Relaxed structures: Fm-3m PbSe(110) on P21/m ZrS3(001)

2 cells of PbSe(110) on 3 of ZrS3(001), with [001] along [1-10]; the film is strained by +2.5% and +2.5% in the plane and −2.1% along its normal. The learned potential PET-MAD placed the film on the substrate, for up to three pairs of terminations. DFT then relaxed up to 6 Å on each side of the interface, with the rest of the substrate held and the rest of the film rigid, and the same atoms of each slab alone.

The interface (22 Pb, 54 S, 22 Se and 18 Zr atoms), relaxed in r2SCAN+rVV10:
116
Lattice="3.6367 5.1429 0 -7.2734 5.1429 0 0 0 61.44" pbc="T T F"
S -2.734 1.978 6.658
S 0.903 1.978 6.658
S -6.364 5.057 6.651
S -2.727 5.057 6.651
S 0.91 5.057 6.651
S -2.734 7.121 6.658
Zr -0.911 0.947 8.227
Zr -4.548 6.089 8.227
Zr -0.911 6.089 8.227
S -4.546 3.519 9.139
S -0.909 3.518 9.139
S -4.546 8.661 9.139
S -6.365 6.085 10.091
S -2.728 6.085 10.091
S 0.908 6.085 10.091
Zr -2.727 3.515 11.002
Zr 0.909 3.515 11.002
Zr -2.727 8.658 11.002
S -0.909 2.474 12.562
S -4.546 4.537 12.582
S -0.909 4.537 12.582
S 2.728 4.537 12.582
S -4.546 7.617 12.562
S -0.909 7.617 12.562
S -2.727 3.149 15.622
S 0.909 3.149 15.622
S -6.364 6.229 15.602
S -2.727 6.229 15.602
S 0.909 6.229 15.602
S -2.727 8.292 15.622
Zr -0.909 2.108 17.182
Zr -4.546 7.251 17.182
Zr -0.909 7.251 17.182
S -4.546 4.681 18.079
S -0.909 4.681 18.079
S 2.728 4.681 18.079
S -2.727 2.108 19.052
S 0.909 2.108 19.052
S -2.727 7.251 19.052
Zr -6.364 4.681 19.949
Zr -2.727 4.681 19.949
Zr 0.909 4.681 19.949
S -4.546 3.64 21.509
S -0.909 3.64 21.509
S -4.546 5.703 21.528
S -0.909 5.703 21.528
S 2.728 5.703 21.528
S -4.546 8.783 21.509
S -2.727 2.251 24.548
S 0.909 2.251 24.548
S -2.727 7.394 24.548
S -2.727 4.315 24.568
S 0.909 4.315 24.568
S -2.727 9.458 24.568
Zr -4.546 3.274 26.128
Zr -0.909 3.274 26.128
Zr -4.546 8.417 26.128
S -0.905 0.701 27.025
S -4.548 5.847 27.025
S -0.904 5.845 27.024
S -2.726 3.272 27.998
S 0.911 3.273 28
S -2.727 8.414 27.999
Zr -6.365 5.841 28.9
Zr -2.728 5.837 28.886
Zr 0.921 5.852 28.893
S -0.899 1.736 30.47
S -4.544 4.808 30.466
S -0.895 4.801 30.452
S 2.724 4.813 30.477
S -4.535 6.875 30.465
S -0.917 6.879 30.46
Se -2.72 3.15 33.646
Pb -1.107 5.415 33.74
Se -6.354 5.723 33.667
Pb -4.744 7.996 33.701
Pb -0.996 1.733 35.566
Pb -4.623 4.298 35.565
Se 0.863 4.348 35.61
Se -2.791 6.923 35.604
Se -2.669 3.215 37.903
Pb -1.006 5.559 37.921
Se -6.31 5.783 37.902
Pb -4.646 8.126 37.914
Pb -0.911 1.844 39.971
Pb -4.548 4.415 39.971
Se 0.907 4.415 39.971
Se -2.73 6.987 39.971
Se -2.73 3.129 42.098
Se -6.366 5.701 42.098
Pb -0.911 5.701 42.098
Pb -4.548 8.272 42.098
Pb -0.911 1.844 44.225
Pb -4.548 4.415 44.225
Se 0.907 4.415 44.225
Se -2.73 6.987 44.225
Se -2.73 3.129 46.352
Se -6.366 5.701 46.352
Pb -0.911 5.701 46.352
Pb -4.548 8.272 46.352
Pb -0.911 1.844 48.478
Pb -4.548 4.415 48.478
Se 0.907 4.415 48.478
Se -2.73 6.987 48.478
Se -2.659 3.231 50.521
Pb -1 5.58 50.526
Se -6.296 5.803 50.521
Pb -4.636 8.152 50.526
Pb -0.943 1.808 52.887
Se 0.857 4.344 52.881
Pb -4.58 4.38 52.887
Se -2.779 6.915 52.881
Pb -0.811 5.844 54.749
Pb -4.448 8.416 54.749
Se -2.849 2.966 54.781
Se -6.486 5.537 54.781

The strained slab of Fm-3m PbSe(110) alone (22 Pb and 22 Se atoms), relaxed in r2SCAN+rVV10:
44
Lattice="3.6367 5.1429 0 -7.2734 5.1429 0 0 0 34.56" pbc="T T F"
Se -2.661 3.203 6.714
Se -6.298 5.774 6.714
Pb -1.068 5.456 6.768
Pb -4.704 8.027 6.768
Pb -0.943 1.775 8.621
Pb -4.58 4.347 8.621
Se 0.907 4.39 8.642
Se -2.73 6.962 8.642
Se -2.64 3.232 10.962
Pb -0.985 5.573 10.984
Se -6.276 5.803 10.962
Pb -4.622 8.144 10.984
Pb -0.894 1.844 13.033
Pb -4.53 4.415 13.033
Se 0.925 4.415 13.033
Se -2.712 6.987 13.033
Se -2.712 3.13 15.16
Se -6.349 5.701 15.16
Pb -0.894 5.701 15.16
Pb -4.53 8.272 15.16
Pb -0.894 1.844 17.287
Pb -4.53 4.415 17.287
Se 0.925 4.415 17.287
Se -2.712 6.987 17.287
Se -2.712 3.13 19.414
Se -6.349 5.701 19.414
Pb -0.894 5.701 19.414
Pb -4.53 8.272 19.414
Pb -0.894 1.844 21.541
Pb -4.53 4.415 21.541
Se 0.925 4.415 21.541
Se -2.712 6.987 21.541
Se -2.642 3.231 23.583
Pb -0.982 5.58 23.588
Se -6.279 5.803 23.583
Pb -4.619 8.152 23.588
Pb -0.926 1.808 25.949
Se 0.875 4.344 25.943
Pb -4.563 4.38 25.949
Se -2.762 6.915 25.943
Se -2.832 2.966 27.843
Se -6.468 5.537 27.843
Pb -0.794 5.844 27.811
Pb -4.431 8.416 27.811
